Relaxed crystal structures

UFeAs (Pnma), relaxed in r2SCAN:
{"group": "Pnma", "cell": {"a": 7.611, "b": 4.495, "c": 6.441}, "sites": [["U", "4c", 0.0128, 0.25, 0.2154], ["Fe", "4c", 0.2108, 0.25, 1.0013], ["As", "4c", 0.2021, 0.25, 0.6174]]}

CaNiAs (Pnma), relaxed in r2SCAN:
{"group": "Pnma", "cell": {"a": 6.994, "b": 4.184, "c": 7.2}, "sites": [["Ca", "4c", -0.0042, 0.25, 0.6977], ["Ni", "4c", 0.1717, 0.25, 0.0767], ["As", "4c", 0.3028, 0.25, 0.4059]]}

LuNiAs (Pnma), relaxed in r2SCAN:
{"group": "Pnma", "cell": {"a": 6.725, "b": 3.986, "c": 7.32}, "sites": [["Lu", "4c", 0.0135, 0.25, 0.6951], ["Ni", "4c", 0.1481, 0.25, 0.0644], ["As", "4c", 0.2691, 0.25, 0.3897]]}

ThAs2 (P21/m), relaxed in r2SCAN:
{"group": "P2_1/m", "cell": {"a": 4.128, "b": 4.101, "c": 8.701, "beta": 88.59}, "sites": [["As", "2e", 0.8054, 0.25, 0.0054], ["Th", "2e", 0.2619, 0.25, 0.2867], ["As", "2e", 0.2471, 0.25, 0.6352]]}
